Relaxed surfaces of GaVF6 (R-3)

Miller indices refer to the conventional cell with roughly a = 5.1 Å, c = 13.1 Å. A slab's termination, or an adsorbate's site, needn't be the most stable one. Unless it was free, the lattice is the bulk crystal's, which may come from another functional.

A (01-12) slab (18 F, 3 Ga and 3 V atoms, net moment 6 μB), relaxed in r2SCAN:
24
Lattice="5.0701 0 0 0 5.2714 0 0 0 25.5623" pbc="T T F"
F 3.041 2.916 7.306
F 1.358 4.606 8.539
F 0.896 1.895 8.714
V 2.502 2.978 8.978
Ga 0.029 0.34 9.271
F 3.54 1.29 9.385
F 4.063 4.075 9.484
F 0.684 0.447 10.975
F 2.018 3.115 10.966
F 3.525 4.792 12.347
F 4.074 2.185 12.351
V 0 0.592 12.781
Ga 2.535 3.228 12.781
F 1.545 1.664 13.215
F 0.996 4.271 13.212
F 4.386 0.738 14.587
F 3.052 3.341 14.596
F 1.008 2.381 16.079
F 1.53 5.166 16.178
Ga 5.041 0.844 16.291
V 2.568 3.478 16.585
F 4.174 4.561 16.848
F 3.712 1.851 17.023
F 2.029 3.54 18.256

A (11-20) slab (30 F, 5 Ga and 5 V atoms, net moment 10 μB), relaxed in r2SCAN:
40
Lattice="5.2714 0 0 0.3949 7.3033 0 0 0 26.7522" pbc="T T F"
F 4.842 0.596 6.8
F 1.666 3.147 7.365
F 5.509 5.454 7.831
V 0.301 3.601 8.38
Ga 0.4 7.289 8.361
F 5.334 1.796 9.05
F 2.026 6.945 9.144
F 3.856 4.003 9.322
F 4.593 6.897 9.823
F 1.254 4.112 9.987
F 2.699 1.841 10.305
V 2.618 0.012 10.847
Ga 2.849 3.661 10.854
F 2.961 5.481 11.411
F 0.998 0.374 11.801
F 4.412 3.229 11.814
F 3.693 0.415 12.442
F 1.83 3.257 12.403
F 5.549 5.508 12.813
Ga 0 0 13.376
V 0.197 3.652 13.376
F 0.117 1.795 13.939
F 3.836 4.046 14.349
F 1.974 6.888 14.31
F 1.254 4.074 14.938
F 4.668 6.929 14.951
F 2.705 1.822 15.342
Ga 2.817 3.643 15.898
V 3.048 7.291 15.905
F 2.968 5.462 16.447
F 4.413 3.192 16.765
F 1.073 0.406 16.929
F 1.81 3.301 17.43
F 3.641 0.358 17.608
F 0.333 5.507 17.702
Ga 5.267 0.014 18.391
V 5.366 3.703 18.373
F 0.157 1.849 18.921
F 4 4.156 19.387
F 0.824 6.707 19.952

A (10-10) slab (42 F, 7 Ga and 7 V atoms, net moment 14 μB), relaxed in r2SCAN:
56
Lattice="5.0701 0 0 0 13.1519 0 0 0 23.9345" pbc="T T F"
F 3.145 2.523 6.275
F 1.899 9.263 6.38
F 0.679 5.525 7.679
F 4.113 7.664 7.675
F 0.855 1.08 7.81
V 2.447 2.056 7.792
Ga 2.663 8.706 7.803
F 4.316 12.122 7.753
F 1.567 7.748 8.893
F 3.539 1.176 9.022
F 1.952 3.385 9.035
V 0.043 6.488 9.022
F 3.201 9.912 9.034
Ga 5.008 13.047 9.078
F 3.497 5.486 9.3
F 1.55 12.061 9.309
F 1.028 5.457 10.391
F 0.57 1.061 10.469
Ga 2.548 4.402 10.535
F 4.524 7.723 10.5
F 4.09 12.091 10.451
V 2.534 10.988 10.565
F 4.08 3.302 10.712
F 0.975 9.856 10.751
F 1.599 3.257 11.707
F 3.508 9.834 11.763
F 3.212 5.45 11.93
V 0 2.192 11.967
Ga 0 8.768 11.967
F 1.859 12.086 12.004
F 3.471 1.127 12.227
F 1.562 7.702 12.172
F 0.99 1.082 13.222
F 4.095 7.68 13.183
V 2.537 6.548 13.37
F 0.546 9.813 13.434
Ga 2.522 13.134 13.4
F 4.5 3.323 13.465
F 0.98 5.444 13.484
F 4.042 12.079 13.544
F 3.52 5.475 14.625
F 1.573 12.05 14.635
F 3.119 0.999 14.9
F 1.531 3.208 14.913
Ga 0.062 4.489 14.856
F 1.869 7.624 14.901
V 5.027 11.048 14.913
F 3.503 9.788 15.042
V 2.624 2.328 16.142
F 4.215 3.304 16.124
Ga 2.408 8.83 16.131
F 0.754 5.414 16.181
F 0.958 9.872 16.259
F 4.391 12.011 16.255
F 3.171 8.272 17.555
F 1.925 1.861 17.66

A (10-14) slab (24 F, 4 Ga and 4 V atoms, net moment 8 μB), relaxed in r2SCAN:
32
Lattice="5.0701 0 0 0 7.314 0 0 0 24.5928" pbc="T T F"
F 1.948 4.079 6.791
F 3.935 0.704 7.329
V 2.648 0.246 8.441
Ga 2.508 3.862 8.412
F 1.943 2.047 8.487
F 3.087 5.696 8.499
F 4.099 3.398 9.233
F 0.959 7.082 9.401
F 1.493 4.217 9.927
F 3.54 0.555 10.135
Ga 0.038 0.02 11.01
F 0.557 1.855 11.039
V 5.026 3.679 10.974
F 4.491 5.533 10.991
F 3.415 3.223 11.928
F 1.576 6.838 11.978
F 0.959 3.991 12.615
F 4.191 0.291 12.665
F 1.978 1.66 13.554
Ga 2.497 3.495 13.583
F 3.114 5.295 13.602
V 2.579 7.15 13.619
F 4.065 2.96 14.458
F 1.042 6.612 14.666
F 1.576 3.747 15.191
F 3.506 0.117 15.359
F 0.592 1.468 16.106
F 4.518 5.133 16.093
V 4.957 3.268 16.152
Ga 0.027 6.966 16.181
F 3.67 2.811 17.264
F 0.588 6.749 17.802

A (0001) slab (36 F, 6 Ga and 6 V atoms, net moment 12 μB), relaxed in r2SCAN with the first 22 atoms held:
48
Lattice="5.0701 0 0 0 8.7817 0 0 0 27.7119" pbc="T T F"
F 1.539 0.296 11.664
F 4.044 1.184 11.664
F 2.022 2.91 11.664
F 4.074 4.687 11.664
F 1.509 5.575 11.664
F 4.557 7.301 11.664
Ga 2.535 1.464 12.743
Ga 0 5.854 12.743
F 3.048 0.017 13.822
F 1.026 1.743 13.822
F 3.532 2.631 13.822
F 0.513 4.408 13.822
F 3.561 6.134 13.822
F 0.996 7.022 13.822
V 0 2.927 14.935
V 2.535 7.318 14.935
F 4.557 1.447 16.048
F 1.539 3.224 16.048
F 4.044 4.112 16.048
F 2.022 5.837 16.048
F 4.074 7.614 16.048
F 1.509 8.502 16.048
F 2.412 7.254 6.775
F 0.359 2.01 7.038
F 4.352 4.653 7.444
Ga 4.948 3.187 8.205
Ga 2.513 7.314 8.467
F 1.087 4.126 9.317
F 0.903 7.582 9.31
F 3.467 8.624 9.27
F 0.501 1.53 9.531
F 3.538 3.106 9.452
F 3.105 5.937 9.477
V 5.054 0.067 10.506
V 2.542 4.365 10.536
Ga 2.531 4.43 17.142
Ga 0.006 8.733 17.132
F 3.524 0.195 18.233
F 1.058 4.682 18.244
F 3.504 5.635 18.185
F 0.607 7.356 18.225
F 0.867 1.221 18.306
F 3.122 2.981 18.265
V 2.522 1.466 19.198
V 4.976 5.844 19.441
F 4.707 4.394 20.433
F 4.276 7.136 20.444
F 2.51 1.449 20.92

A (0001) slab (36 F, 6 Ga and 6 V atoms, net moment 12 μB), relaxed in r2SCAN:
48
Lattice="5.0701 0 0 0 8.7817 0 0 0 27.7119" pbc="T T F"
F 3.904 4.222 8.072
F 1.597 3.02 8.151
F 1.572 0.268 8.436
F 3.739 7.164 8.412
F 4.051 1.116 8.479
F 0.853 6.515 8.811
Ga 2.434 1.84 9.097
Ga 4.456 5.456 9.131
V 5.019 8.343 9.207
F 0.981 1.678 10.439
F 0.377 4.405 10.408
F 3.411 2.645 10.491
F 3.468 8.592 10.528
F 3.359 5.929 10.585
F 0.893 7.766 10.806
V 5.033 2.929 11.579
V 2.546 7.342 11.711
F 4.565 1.409 12.677
F 1.523 3.26 12.709
F 4.035 4.137 12.738
F 1.957 5.887 12.841
F 4.155 7.507 12.778
F 1.639 8.565 12.957
Ga 0 0 13.856
Ga 2.535 4.391 13.856
F 3.431 0.216 14.755
F 0.915 1.275 14.934
F 3.113 2.895 14.871
F 1.035 4.645 14.974
F 3.547 5.522 15.002
F 0.505 7.373 15.035
V 2.524 1.44 16.001
V 0.037 5.852 16.133
F 4.178 1.016 16.906
F 1.711 2.853 17.127
F 1.602 0.19 17.184
F 1.659 6.137 17.221
F 4.693 4.377 17.304
F 4.089 7.104 17.273
V 0.051 0.439 18.505
Ga 0.614 3.326 18.581
Ga 2.636 6.941 18.615
F 4.217 2.266 18.901
F 1.019 7.666 19.233
F 1.331 1.618 19.3
F 3.498 8.514 19.276
F 1.166 4.56 19.64
F 3.473 5.762 19.561

A (01-12) slab (30 F, 5 Ga and 5 V atoms, net moment 10 μB), relaxed in r2SCAN with the first 14 atoms held:
40
Lattice="5.0701 0 0 0 5.2714 0 0 0 32.8656" pbc="T T F"
F 1.026 4.28 13.148
F 1.539 1.683 13.153
F 4.557 0.696 14.631
F 3.048 3.322 14.583
F 0.996 2.335 16.061
F 1.509 5.009 16.066
Ga 0 0.79 16.433
V 2.535 3.426 16.433
F 3.561 1.842 16.8
F 4.074 4.516 16.804
F 0.513 0.884 18.235
F 2.022 3.529 18.282
F 4.044 2.571 19.718
F 3.532 5.168 19.713
F 3.007 2.954 7.249
F 1.332 4.643 8.511
F 0.867 1.929 8.682
V 2.476 3.011 8.924
Ga 5.069 0.376 9.24
F 3.508 1.323 9.329
F 4.033 4.109 9.435
F 2.02 3.138 10.91
F 0.62 0.478 10.957
F 4.06 2.192 12.359
F 3.523 4.796 12.364
Ga 2.53 3.232 12.722
V 0.002 0.599 12.792
V 5.068 0.98 20.074
Ga 2.54 3.619 20.144
F 1.547 2.055 20.502
F 1.01 4.659 20.507
F 4.451 1.102 21.909
F 3.05 3.714 21.956
F 1.037 2.742 23.431
F 1.562 0.256 23.537
Ga 0.001 1.204 23.626
V 2.594 3.84 23.942
F 4.204 4.922 24.184
F 3.738 2.208 24.355
F 2.063 3.897 25.616
